Relaxed point defects in Zn2WO4 (C2/c)

Each is one defect in a periodic cell, named by the atoms that it adds and removes. Nearby atoms may have rearranged, and its site needn't be the most stable one. Unless it was free, the lattice is the bulk crystal's, which may come from another functional.

Ag in place of one Zn atom (AgO40W10Zn19, charge +1), loosely relaxed in r2SCAN:
70
Lattice="0.0965 -5.4507 -8.6601 0.0965 5.4507 -8.6601 9.9551 0 -4.3557" pbc="T T T"
Ag 9.232 0.852 -18.869
O 6.031 0.573 -18.83
Zn 9.473 -1.393 -17.49
Zn 6.884 1.34 -17.178
O 5.09 -0.548 -16.664
W 3.64 1.128 -16.265
O 2.3 -0.534 -15.853
Zn 8.439 1.317 -15.406
Zn 5.886 -1.329 -15.035
O 4.029 0.563 -14.487
O 7.951 3.219 -14.457
O 4.011 -2.218 -14.399
W 2.667 -1.081 -14.078
O 1.308 -2.225 -13.768
O 5.25 3.224 -13.803
O 9.318 -2.349 -13.683
O 9.173 0.518 -13.702
O 1.373 0.561 -13.607
Zn 7.113 -1.068 -13.088
Zn 8.557 -3.99 -12.941
Zn 4.935 1.319 -12.903
O 7.007 4.966 -12.393
O 3.087 -0.542 -12.293
O 6.918 -3.173 -12.194
O 3.079 2.239 -12.158
W 9.597 1.107 -11.954
W 5.526 -4.324 -11.933
W 1.724 1.119 -11.875
O 4.197 -3.196 -11.632
O 8.279 2.279 -11.594
O 0.235 -0.555 -11.478
O 8.132 -0.49 -11.542
O 0.351 2.241 -11.547
Zn 2.299 -4.156 -10.96
Zn 6.334 1.351 -11.033
Zn 7.864 4.143 -10.827
Zn 3.853 -1.307 -10.66
O 9.73 -2.337 -10.158
O 9.942 0.499 -10.184
O 1.986 -2.262 -10.078
O 2.047 0.472 -10.106
O 6.034 3.271 -10.106
W 8.487 -1.105 -9.779
W 4.623 4.339 -9.762
W 0.637 -1.151 -9.72
O 3.29 3.197 -9.453
O 3.199 -4.943 -9.378
O 7.1 -2.165 -9.43
O 7.126 0.574 -9.392
Zn 5.222 -1.309 -8.795
Zn 1.364 4.151 -8.813
Zn 2.903 1.274 -8.528
O 1 -0.553 -7.958
O 8.921 -0.528 -8.027
O 8.844 2.299 -8.002
O 4.949 -3.246 -7.926
O 0.994 2.218 -7.926
W 7.518 1.148 -7.647
O 2.27 -3.145 -7.366
O 6.175 2.26 -7.28
O 6.129 -0.503 -7.231
Zn 4.255 1.329 -6.65
Zn 9.756 -1.279 -6.359
Zn 1.716 -1.5 -6.311
O 7.929 0.536 -5.892
W 6.494 -1.115 -5.482
O 5.116 0.564 -5.053
Zn 3.142 -1.291 -4.447
Zn 0.945 1.197 -4.261
O 4.139 -0.536 -2.892

Ag in place of one Zn atom (AgO40W10Zn19, charge -3), loosely relaxed in r2SCAN:
70
Lattice="0.0965 -5.4507 -8.6601 0.0965 5.4507 -8.6601 9.9551 0 -4.3557" pbc="T T T"
Ag 9.729 0.881 -19.461
O 6.039 0.568 -18.818
Zn 8.959 -0.949 -17.338
Zn 7.066 1.194 -17.241
O 5.079 -0.588 -16.638
W 3.715 1.1 -16.245
O 2.34 -0.532 -15.805
Zn 8.424 1.451 -15.315
Zn 5.936 -1.302 -15.007
O 4.091 0.557 -14.447
O 7.859 3.18 -14.388
O 4.088 -2.183 -14.344
W 2.702 -1.082 -14.023
O 1.398 -2.259 -13.764
O 9.254 -2.283 -13.78
O 5.153 3.251 -13.835
O 9.195 0.542 -13.712
O 1.404 0.573 -13.585
Zn 9.25 -4.26 -13.224
Zn 7.383 -1.416 -13.188
Zn 4.939 1.353 -12.861
O 6.89 4.884 -12.357
O 6.888 -3.192 -12.22
O 3.091 -0.544 -12.228
O 3.074 2.241 -12.16
W 5.568 -4.342 -11.934
W 9.561 1.074 -11.934
W 1.709 1.133 -11.839
O 4.186 -3.256 -11.648
O 8.172 -0.595 -11.553
O 8.22 2.267 -11.579
O 0.283 -0.517 -11.501
O 0.386 2.308 -11.501
Zn 8.309 4.199 -11.076
Zn 6.367 1.433 -11.048
Zn 2.059 -4.301 -10.821
Zn 3.85 -1.452 -10.641
O 1.952 -2.3 -10.078
O 9.862 -2.268 -10.081
O 2.042 0.529 -10.061
O 9.917 0.537 -10.139
O 5.956 3.214 -10.058
W 8.535 -1.118 -9.77
W 4.599 4.316 -9.765
W 0.651 -1.099 -9.722
O 3.279 3.178 -9.496
O 3.238 -4.897 -9.354
O 7.204 -2.277 -9.415
O 7.116 0.522 -9.429
Zn 5.306 -1.446 -8.843
Zn 2.732 1.518 -8.443
Zn 0.592 4.474 -8.272
O 8.893 -0.532 -7.995
O 8.786 2.294 -7.974
O 5.061 -3.319 -7.886
O 0.974 -0.583 -7.932
O 0.864 2.35 -7.915
W 7.454 1.122 -7.663
O 2.379 -3.124 -7.332
O 6.097 -0.547 -7.265
O 6.1 2.234 -7.336
Zn 4.18 1.354 -6.637
Zn 1.776 -1.452 -6.309
O 7.807 0.567 -5.888
W 6.446 -1.103 -5.471
O 5.081 0.562 -5.073
Zn 3.203 -1.285 -4.476
Zn 0.771 1.429 -4.193
O 4.101 -0.564 -2.879
Zn 0.155 -0.927 -2.061

Ag in place of one Zn atom (AgO40W10Zn19, atomic moments summing to 0.7 μB), loosely relaxed in r2SCAN:
70
Lattice="0.0965 -5.4507 -8.6601 0.0965 5.4507 -8.6601 9.9551 0 -4.3557" pbc="T T T"
Ag 9.611 0.541 -19.365
O 6.095 0.548 -18.846
Zn 9.396 -1.35 -17.463
Zn 6.956 1.298 -17.22
O 5.06 -0.569 -16.659
W 3.682 1.119 -16.268
O 2.304 -0.527 -15.819
Zn 8.376 1.287 -15.361
Zn 5.915 -1.308 -15.031
O 4.055 0.559 -14.478
O 7.926 3.216 -14.455
O 4.031 -2.203 -14.344
W 2.688 -1.069 -14.036
O 5.203 3.21 -13.852
O 9.291 -2.292 -13.718
O 1.322 -2.198 -13.725
O 9.167 0.518 -13.704
O 1.371 0.586 -13.585
Zn 7.354 -1.347 -13.187
Zn 8.939 -4.184 -13.035
Zn 4.885 1.355 -12.872
O 6.912 4.88 -12.382
O 6.995 -3.246 -12.271
O 3.086 -0.507 -12.26
O 3.039 2.268 -12.169
W 5.613 -4.339 -11.949
W 9.536 1.131 -11.946
W 1.688 1.153 -11.852
O 4.265 -3.21 -11.619
O 8.147 -0.529 -11.554
O 8.173 2.243 -11.619
O 0.255 -0.527 -11.48
O 0.335 2.296 -11.492
Zn 2.383 -4.136 -11.004
Zn 6.265 1.309 -11.009
Zn 7.781 4.1 -10.768
Zn 3.919 -1.299 -10.68
O 9.91 0.573 -10.176
O 1.998 -2.236 -10.069
O 9.855 -2.24 -10.12
O 2.03 0.523 -10.084
O 6.004 3.261 -10.101
W 8.533 -1.113 -9.788
W 4.579 4.324 -9.768
W 0.663 -1.113 -9.718
O 3.318 3.136 -9.504
O 3.205 -4.932 -9.375
O 7.181 -2.233 -9.444
O 7.123 0.547 -9.406
Zn 5.289 -1.369 -8.834
Zn 2.769 1.441 -8.467
Zn 0.807 4.565 -8.482
O 0.995 -0.512 -7.952
O 8.919 -0.51 -8.019
O 8.829 2.289 -7.976
O 4.995 -3.27 -7.941
O 0.867 2.329 -7.934
W 7.478 1.141 -7.656
O 2.325 -3.135 -7.362
O 6.099 -0.517 -7.254
O 6.126 2.248 -7.33
Zn 4.191 1.33 -6.632
Zn 9.703 -1.319 -6.365
Zn 1.768 -1.464 -6.334
O 7.842 0.551 -5.897
W 6.452 -1.12 -5.491
O 5.1 0.545 -5.065
Zn 3.177 -1.251 -4.479
Zn 0.845 1.273 -4.194
O 4.108 -0.527 -2.882

As in place of one O atom (AsO39W10Zn20, charge -1), loosely relaxed in r2SCAN:
70
Lattice="0.0965 -5.4507 -8.6601 0.0965 5.4507 -8.6601 9.9551 0 -4.3557" pbc="T T T"
Zn 9.864 0.437 -19.493
O 6.082 0.58 -18.808
Zn 9.433 -1.385 -17.493
Zn 6.951 1.46 -17.234
O 5.06 -0.563 -16.641
W 3.68 1.113 -16.257
O 2.268 -0.558 -15.834
Zn 8.372 1.329 -15.39
Zn 5.953 -1.287 -15.033
O 4.005 0.555 -14.46
O 4.066 -2.23 -14.389
O 7.943 3.254 -14.444
W 2.7 -1.137 -14.056
O 5.236 3.248 -13.81
O 1.363 -2.295 -13.744
O 9.213 -2.249 -13.684
O 9.189 0.564 -13.739
O 1.321 0.413 -13.628
Zn 7.293 -1.252 -13.15
Zn 8.859 -4.117 -12.851
Zn 4.897 1.36 -12.888
O 3.08 -0.579 -12.277
O 6.916 4.926 -12.319
O 6.925 -3.181 -12.243
O 3.008 2.222 -12.248
W 5.582 -4.309 -11.913
W 1.687 1.076 -11.894
W 9.518 1.152 -11.949
O 8.216 2.355 -11.665
O 4.21 -3.21 -11.576
O 8.051 -0.348 -11.602
O 0.348 2.213 -11.557
O 0.229 -0.552 -11.494
Zn 6.313 1.369 -11.059
Zn 2.32 -4.171 -10.977
Zn 7.883 4.159 -10.768
Zn 3.804 -1.338 -10.606
As 9.814 -2.683 -10.184
O 9.829 0.614 -10.173
O 1.903 -2.266 -10.08
O 2.04 0.503 -10.125
O 6.023 3.297 -10.089
W 8.327 -1.03 -9.783
W 4.606 4.341 -9.751
W 0.588 -1.11 -9.719
O 3.289 3.177 -9.464
O 3.204 -4.936 -9.369
O 6.898 -2.068 -9.424
O 7.038 0.753 -9.342
Zn 1.286 4.151 -8.822
Zn 5.135 -1.273 -8.724
Zn 2.845 1.305 -8.483
O 0.99 -0.485 -7.977
O 8.811 -0.445 -7.967
O 4.987 -3.265 -7.882
O 0.951 2.253 -7.926
O 8.858 2.344 -7.897
W 7.526 1.186 -7.596
O 2.372 -3.09 -7.43
O 6.07 -0.458 -7.183
O 6.154 2.287 -7.21
Zn 4.304 1.327 -6.674
Zn 1.847 -1.368 -6.383
Zn 9.765 -1.252 -6.435
O 7.862 0.581 -5.81
W 6.497 -1.075 -5.447
O 5.085 0.567 -5.015
Zn 3.239 -1.24 -4.503
Zn 0.885 1.172 -4.233
O 4.109 -0.531 -2.86

As in place of one O atom (AsO39W10Zn20, charge +1), loosely relaxed in r2SCAN:
70
Lattice="0.0965 -5.4507 -8.6601 0.0965 5.4507 -8.6601 9.9551 0 -4.3557" pbc="T T T"
O 6.065 0.61 -18.848
Zn 9.068 0.633 -18.076
Zn 9.566 -1.664 -17.469
Zn 6.833 1.454 -17.192
O 5.122 -0.518 -16.685
W 3.677 1.129 -16.274
O 2.33 -0.515 -15.869
Zn 8.488 1.429 -15.436
Zn 5.907 -1.332 -15.089
O 4.006 0.601 -14.478
O 4.064 -2.203 -14.424
O 7.985 3.224 -14.433
W 2.702 -1.087 -14.096
O 9.14 -2.142 -13.895
O 1.39 -2.258 -13.788
O 9.19 0.628 -13.736
O 5.306 3.249 -13.742
O 1.324 0.528 -13.617
Zn 7.028 -0.886 -13.133
Zn 8.567 -3.765 -12.905
Zn 4.963 1.327 -12.913
O 6.747 -3.048 -12.322
O 3.1 -0.537 -12.302
O 7.072 5.016 -12.315
O 3.107 2.252 -12.227
W 9.6 1.143 -11.959
W 5.505 -4.282 -11.935
W 1.763 1.124 -11.911
O 4.114 -3.228 -11.594
O 0.234 -0.491 -11.55
O 8.032 -0.36 -11.574
O 0.403 2.274 -11.611
O 8.314 2.341 -11.567
Zn 2.261 -4.151 -10.957
Zn 6.346 1.391 -11.026
As 9.546 -2.984 -10.772
Zn 7.862 4.152 -10.698
Zn 3.791 -1.336 -10.625
O 9.9 0.449 -10.212
O 1.873 -2.28 -10.14
O 2.052 0.502 -10.134
O 6.038 3.28 -10.092
W 8.363 -1.102 -9.851
W 0.585 -1.086 -9.787
W 4.62 4.347 -9.775
O 3.224 -4.933 -9.388
O 6.932 -2.058 -9.414
O 7.084 0.618 -9.351
O 3.313 3.182 -9.441
Zn 1.402 4.121 -8.822
Zn 5.119 -1.232 -8.701
Zn 2.928 1.24 -8.526
O 8.93 -0.62 -8.081
O 0.961 -0.535 -8.01
O 5.016 -3.248 -7.875
O 1.03 2.222 -7.893
O 8.915 2.185 -7.91
W 7.544 1.105 -7.592
O 2.411 -3.044 -7.46
O 6.174 -0.505 -7.162
O 6.232 2.263 -7.235
Zn 4.298 1.323 -6.65
Zn 1.694 -1.505 -6.358
Zn 9.817 -1.238 -6.374
O 7.991 0.555 -5.806
W 6.556 -1.09 -5.398
O 5.115 0.538 -5.035
Zn 3.144 -1.27 -4.465
Zn 1.07 0.709 -4.282
O 4.147 -0.558 -2.889

As in place of one O atom (AsO39W10Zn20, charge +3), loosely relaxed in r2SCAN:
70
Lattice="0.0965 -5.4507 -8.6601 0.0965 5.4507 -8.6601 9.9551 0 -4.3557" pbc="T T T"
Zn 9.965 0.799 -19.561
O 6.093 0.525 -18.814
Zn 9.315 -1.39 -17.511
Zn 6.887 1.272 -17.142
O 5.039 -0.565 -16.656
W 3.615 1.062 -16.244
O 2.228 -0.59 -15.843
Zn 8.351 1.264 -15.304
Zn 6.044 -1.242 -15.108
O 4.022 0.459 -14.488
O 3.895 -2.352 -14.422
O 7.967 3.173 -14.388
W 2.619 -1.157 -14.084
O 5.236 3.207 -13.785
O 1.239 -2.238 -13.721
O 1.191 0.509 -13.701
O 9.342 0.513 -13.593
O 9.442 -2.161 -13.527
Zn 7.361 -1.328 -13.187
Zn 8.893 -4.106 -12.933
Zn 4.88 1.274 -12.912
O 2.902 2.358 -12.381
O 6.986 -3.217 -12.286
O 2.988 -0.496 -12.34
O 6.951 4.922 -12.328
W 1.619 1.188 -12.011
W 5.63 -4.313 -11.913
W 9.351 1.255 -11.874
O 4.313 -3.148 -11.57
O 8.096 -0.478 -11.556
O 0.233 2.244 -11.629
O 7.991 2.329 -11.623
O 0.164 -0.589 -11.503
Zn 2.4 -4.188 -11.053
Zn 6.08 1.29 -10.912
Zn 3.928 -1.256 -10.774
Zn 7.743 4.253 -10.652
O 2.033 -2.243 -10.214
O 9.89 0.541 -10.232
O 1.969 0.608 -10.237
O 9.74 -2.258 -10.075
O 5.9 3.225 -10.089
W 0.744 -1.082 -9.846
W 8.394 -1.1 -9.782
W 4.545 4.337 -9.757
O 7.034 -2.208 -9.462
O 3.121 -4.952 -9.352
O 7.102 0.56 -9.382
O 3.226 3.184 -9.441
Zn 1.081 4.471 -8.791
Zn 5.199 -1.403 -8.716
Zn 2.471 1.635 -8.591
O 8.849 -0.52 -8.034
O 4.887 -3.28 -7.913
O 8.809 2.266 -7.886
O 0.774 2.375 -7.833
As 3.026 -0.535 -7.67
W 7.479 1.117 -7.602
O 6.057 2.191 -7.31
O 2.174 -3.292 -7.248
O 6.169 -0.563 -7.185
Zn 4.319 1.371 -6.596
Zn 9.737 -1.314 -6.447
Zn 1.597 -1.716 -6.104
O 7.869 0.559 -5.831
W 6.534 -1.142 -5.423
O 5.058 0.506 -4.996
Zn 3.412 -1.203 -4.537
Zn 0.862 1.246 -4.251
O 4.065 -0.473 -2.84

As in place of one O atom (AsO39W10Zn20, atomic moments summing to 0.9 μB), loosely relaxed in r2SCAN:
70
Lattice="0.0965 -5.4507 -8.6601 0.0965 5.4507 -8.6601 9.9551 0 -4.3557" pbc="T T T"
O 6.046 0.61 -18.85
Zn 9.088 0.639 -18.121
Zn 9.572 -1.653 -17.47
Zn 6.865 1.452 -17.209
O 5.119 -0.537 -16.687
W 3.694 1.116 -16.271
O 2.339 -0.522 -15.863
Zn 8.488 1.421 -15.442
Zn 5.927 -1.342 -15.098
O 4.019 0.595 -14.47
O 4.075 -2.203 -14.416
O 7.969 3.225 -14.437
W 2.715 -1.088 -14.083
O 9.12 -2.118 -13.895
O 1.4 -2.256 -13.78
O 9.214 0.645 -13.753
O 5.284 3.258 -13.759
O 1.353 0.514 -13.608
Zn 7.073 -0.905 -13.164
Zn 8.592 -3.779 -12.87
Zn 4.979 1.336 -12.917
O 6.72 -3.042 -12.331
O 3.12 -0.548 -12.288
O 7.03 5.005 -12.311
O 3.117 2.244 -12.225
W 9.6 1.152 -11.958
W 5.494 -4.281 -11.94
W 1.772 1.117 -11.904
O 4.091 -3.238 -11.595
O 0.254 -0.492 -11.552
O 8.075 -0.348 -11.618
O 0.418 2.276 -11.611
O 8.307 2.362 -11.59
Zn 2.25 -4.158 -10.959
Zn 6.367 1.395 -11.04
As 9.579 -3.014 -10.796
Zn 7.87 4.155 -10.71
Zn 3.779 -1.351 -10.597
O 9.883 0.505 -10.208
O 1.855 -2.291 -10.131
O 2.063 0.499 -10.125
O 6.036 3.289 -10.101
W 8.325 -1.081 -9.866
W 0.577 -1.08 -9.778
W 4.613 4.346 -9.782
O 3.22 -4.934 -9.386
O 6.931 -2.097 -9.374
O 3.302 3.186 -9.449
O 7.075 0.671 -9.348
Zn 1.38 4.129 -8.815
Zn 5.141 -1.259 -8.71
Zn 2.918 1.243 -8.509
O 8.885 -0.569 -8.032
O 0.955 -0.527 -8.002
O 5.042 -3.276 -7.864
O 1.035 2.235 -7.898
O 8.918 2.213 -7.888
W 7.564 1.105 -7.593
O 2.453 -3.036 -7.474
O 6.15 -0.493 -7.163
O 6.232 2.254 -7.212
Zn 4.316 1.336 -6.665
Zn 9.805 -1.221 -6.382
Zn 1.631 -1.562 -6.34
O 7.962 0.563 -5.784
W 6.544 -1.081 -5.406
O 5.091 0.534 -5.036
Zn 3.142 -1.274 -4.483
Zn 1.053 0.648 -4.269
O 4.124 -0.563 -2.891

As in place of one O atom (AsO39W10Zn20, charge +2, atomic moments summing to 0.7 μB), loosely relaxed in r2SCAN:
70
Lattice="0.0965 -5.4507 -8.6601 0.0965 5.4507 -8.6601 9.9551 0 -4.3557" pbc="T T T"
O 6.125 0.461 -18.813
Zn 9.325 -1.393 -17.52
Zn 6.889 1.262 -17.154
O 5.077 -0.574 -16.63
W 3.658 1.061 -16.227
O 2.271 -0.62 -15.867
Zn 8.297 1.258 -15.284
Zn 9.843 4.062 -15.111
Zn 5.97 -1.315 -15.03
O 3.949 -2.351 -14.46
O 4.049 0.446 -14.476
O 8.043 3.2 -14.41
W 2.627 -1.185 -14.109
O 1.168 0.444 -13.752
O 5.361 3.065 -13.842
O 1.297 -2.323 -13.711
O 9.326 0.514 -13.617
O 9.455 -2.136 -13.529
Zn 7.443 -1.442 -13.226
Zn 8.963 -4.234 -12.971
Zn 4.707 1.448 -12.867
O 2.974 -0.527 -12.371
O 2.816 2.37 -12.375
O 7.084 -3.307 -12.268
O 6.99 4.847 -12.325
W 1.552 1.142 -12.047
W 5.7 -4.385 -11.938
W 9.303 1.242 -11.904
O 0.172 2.211 -11.681
O 7.877 2.226 -11.659
O 4.388 -3.195 -11.624
O 8.084 -0.528 -11.578
O 0.214 -0.613 -11.515
Zn 2.564 -4 -11
Zn 4.31 -0.957 -10.973
Zn 5.986 1.189 -10.875
Zn 7.726 4.142 -10.627
O 9.911 0.532 -10.268
O 1.952 0.637 -10.275
O 2.024 -2.286 -10.192
O 9.809 -2.256 -10.169
O 5.903 3.144 -10.056
W 8.385 -1.159 -9.815
W 0.798 -1.081 -9.828
W 4.587 4.307 -9.726
O 7.101 -2.318 -9.512
O 7.13 0.49 -9.409
O 3.254 3.175 -9.432
O 3.157 -4.957 -9.34
Zn 0.962 4.711 -8.756
Zn 5.023 -1.358 -8.708
Zn 2.357 1.705 -8.608
O 8.87 -0.59 -8.073
O 4.895 -3.257 -7.945
O 8.887 2.15 -7.905
O 0.652 2.443 -7.86
As 2.845 -0.472 -7.704
W 7.494 1.05 -7.619
O 6.08 2.127 -7.345
O 2.202 -3.315 -7.218
O 6.171 -0.619 -7.222
Zn 0.335 -4.11 -6.694
Zn 4.292 1.299 -6.588
Zn 1.526 -1.177 -5.911
O 7.895 0.529 -5.862
W 6.521 -1.193 -5.438
O 5.173 0.487 -5.032
Zn 0.822 1.245 -4.197
Zn 2.453 -0.849 -3.745
O 4.12 -0.545 -2.825

Rh in place of one W atom (O40RhW9Zn20, charge -1, atomic moments summing to 1.7 μB), loosely relaxed in r2SCAN:
70
Lattice="0.0965 -5.4507 -8.6601 0.0965 5.4507 -8.6601 9.9551 0 -4.3557" pbc="T T T"
O 6.039 0.569 -18.808
Zn 9.338 -1.315 -17.518
Zn 6.954 1.351 -17.241
O 5.038 -0.539 -16.646
W 3.665 1.129 -16.259
O 2.262 -0.53 -15.85
Zn 0.402 1.319 -15.309
Zn 8.316 1.326 -15.34
Zn 5.877 -1.321 -15.026
Zn 9.84 4.133 -15.002
O 4.042 0.535 -14.489
O 3.993 -2.243 -14.414
O 7.924 3.219 -14.438
W 2.649 -1.11 -14.083
O 9.209 0.507 -13.853
O 9.189 -2.258 -13.799
O 5.23 3.213 -13.758
O 1.301 -2.227 -13.732
O 1.275 0.553 -13.7
Zn 7.301 -1.25 -13.176
Zn 8.832 -4.127 -12.869
Zn 4.888 1.276 -12.839
O 3.058 -0.521 -12.327
O 6.966 4.92 -12.32
O 6.923 -3.203 -12.241
O 3.013 2.235 -12.243
W 5.568 -4.321 -11.911
Rh 9.541 0.926 -11.932
W 1.646 1.122 -11.915
O 4.212 -3.202 -11.605
O 0.268 -0.539 -11.581
O 8.159 2.23 -11.608
O 0.319 2.275 -11.602
O 8.121 -0.559 -11.515
Zn 6.474 1.339 -11.089
Zn 2.279 -4.102 -10.932
Zn 7.972 4.016 -10.846
Zn 3.795 -1.292 -10.631
O 2.037 0.532 -10.173
O 9.897 -2.26 -10.071
O 1.93 -2.194 -10.09
O 5.91 3.211 -10.082
O 9.876 0.508 -10.013
W 0.54 -1.071 -9.762
W 4.565 4.323 -9.755
W 8.594 -1.072 -9.748
O 3.19 -4.882 -9.361
O 7.201 -2.192 -9.417
O 3.216 3.215 -9.43
O 7.095 0.531 -9.336
Zn 5.338 -1.288 -8.873
Zn 1.151 4.01 -8.657
Zn 2.653 1.345 -8.421
O 1.011 -0.558 -7.994
O 4.926 -3.205 -7.904
O 8.868 -0.54 -7.93
O 0.972 2.23 -7.895
O 8.816 2.274 -7.909
W 7.489 1.12 -7.596
O 2.215 -3.201 -7.269
O 6.122 2.234 -7.269
O 6.078 -0.521 -7.182
Zn 4.247 1.276 -6.676
Zn 1.831 -1.252 -6.335
O 7.86 0.549 -5.811
W 6.481 -1.111 -5.425
O 5.091 0.538 -5.022
Zn 3.25 -1.313 -4.481
Zn 0.819 1.328 -4.176
O 4.094 -0.537 -2.864

Rh in place of one W atom (O40RhW9Zn20, charge +1), loosely relaxed in r2SCAN:
70
Lattice="0.0965 -5.4507 -8.6601 0.0965 5.4507 -8.6601 9.9551 0 -4.3557" pbc="T T T"
O 6.025 0.54 -18.81
Zn 9.453 -1.396 -17.544
Zn 6.901 1.367 -17.243
O 5.034 -0.521 -16.652
W 3.633 1.133 -16.252
O 2.254 -0.537 -15.823
Zn 8.326 1.313 -15.359
Zn 0.352 1.246 -15.238
Zn 5.892 -1.298 -15.051
Zn 9.794 4.107 -15.009
O 4.051 0.528 -14.491
O 4.029 -2.255 -14.418
O 7.911 3.222 -14.444
W 2.685 -1.123 -14.075
O 9.212 0.519 -13.853
O 9.169 -2.287 -13.767
O 5.215 3.208 -13.765
O 1.344 -2.264 -13.726
O 1.279 0.52 -13.668
Zn 7.282 -1.202 -13.148
Zn 8.75 -4.102 -12.871
Zn 4.933 1.295 -12.873
O 3.084 -0.522 -12.329
O 6.977 4.929 -12.345
O 6.906 -3.206 -12.222
O 3.047 2.218 -12.229
W 5.538 -4.321 -11.896
Rh 9.568 0.942 -11.931
W 1.663 1.121 -11.907
O 4.19 -3.195 -11.574
O 0.24 -0.541 -11.569
O 0.343 2.284 -11.59
O 8.24 2.309 -11.575
O 8.125 -0.512 -11.51
Zn 8.343 4.199 -11.117
Zn 6.543 1.489 -11.045
Zn 2.258 -4.101 -10.898
Zn 3.734 -1.293 -10.617
O 2.048 0.491 -10.181
O 9.825 -2.313 -10.097
O 1.909 -2.209 -10.084
O 9.895 0.479 -10.024
O 5.83 3.143 -10.04
W 0.506 -1.085 -9.758
W 8.557 -1.08 -9.757
W 4.552 4.315 -9.747
O 7.139 -2.173 -9.429
O 3.162 3.23 -9.402
O 3.146 -4.896 -9.338
O 7.085 0.54 -9.335
Zn 5.309 -1.27 -8.841
Zn 1.24 3.994 -8.677
Zn 2.687 1.339 -8.484
O 0.977 -0.566 -7.999
O 4.88 -3.178 -7.917
O 8.862 -0.537 -7.949
O 1.016 2.211 -7.919
O 8.803 2.305 -7.944
W 7.494 1.138 -7.607
O 2.153 -3.236 -7.254
O 6.118 2.245 -7.26
O 6.051 -0.491 -7.178
Zn 4.286 1.313 -6.659
Zn 1.76 -1.277 -6.327
O 7.87 0.542 -5.834
W 6.465 -1.107 -5.437
O 5.067 0.532 -5.004
Zn 3.237 -1.322 -4.473
Zn 0.869 1.252 -4.201
O 4.085 -0.54 -2.855

Rh in place of one W atom (O40RhW9Zn20, charge -3), loosely relaxed in r2SCAN:
70
Lattice="0.0965 -5.4507 -8.6601 0.0965 5.4507 -8.6601 9.9551 0 -4.3557" pbc="T T T"
O 6.04 0.58 -18.804
Zn 9.324 -1.239 -17.516
Zn 6.962 1.372 -17.255
O 5.034 -0.542 -16.65
W 3.656 1.114 -16.272
O 2.27 -0.558 -15.873
Zn 8.329 1.391 -15.386
Zn 0.392 1.306 -15.315
Zn 5.867 -1.352 -15.05
O 4.037 0.538 -14.496
O 7.93 3.226 -14.458
O 4.018 -2.235 -14.418
W 2.66 -1.113 -14.1
O 9.166 0.496 -13.925
O 9.193 -2.226 -13.77
O 5.246 3.213 -13.76
O 1.335 -2.238 -13.73
O 1.295 0.552 -13.72
Zn 7.313 -1.194 -13.246
Zn 8.837 -4.108 -12.863
Zn 4.852 1.209 -12.796
O 3.069 -0.523 -12.331
O 6.986 4.898 -12.309
O 6.931 -3.211 -12.248
O 3.012 2.209 -12.237
Rh 9.561 0.83 -11.961
W 5.582 -4.331 -11.915
W 1.627 1.099 -11.911
O 8.154 2.184 -11.677
O 4.226 -3.214 -11.616
O 0.317 -0.53 -11.602
O 0.319 2.28 -11.636
O 8.081 -0.614 -11.546
Zn 6.495 1.334 -11.158
Zn 2.248 -4.08 -10.933
Zn 8.082 3.92 -10.866
Zn 3.758 -1.317 -10.615
O 9.888 -2.26 -10.072
O 1.895 -2.165 -10.129
O 2.012 0.561 -10.147
O 5.923 3.21 -10.069
O 9.884 0.496 -9.995
W 8.598 -1.045 -9.783
W 4.581 4.317 -9.764
W 0.526 -1.01 -9.707
O 3.242 3.208 -9.456
O 3.199 -4.87 -9.383
O 7.202 -2.162 -9.413
O 7.112 0.555 -9.359
Zn 5.328 -1.278 -8.884
Zn 1.101 3.913 -8.665
Zn 2.683 1.328 -8.369
O 1.112 -0.618 -7.958
O 4.912 -3.21 -7.909
O 8.849 -0.539 -7.93
O 1.023 2.181 -7.868
O 8.835 2.273 -7.894
W 7.515 1.109 -7.608
O 2.208 -3.219 -7.271
O 6.15 2.233 -7.278
O 6.09 -0.522 -7.19
Zn 4.306 1.22 -6.717
Zn 9.808 -1.219 -6.359
Zn 1.834 -1.28 -6.274
O 7.868 0.557 -5.805
W 6.501 -1.111 -5.418
O 5.118 0.54 -5.029
Zn 3.276 -1.373 -4.461
Zn 0.83 1.35 -4.19
O 4.122 -0.553 -2.881
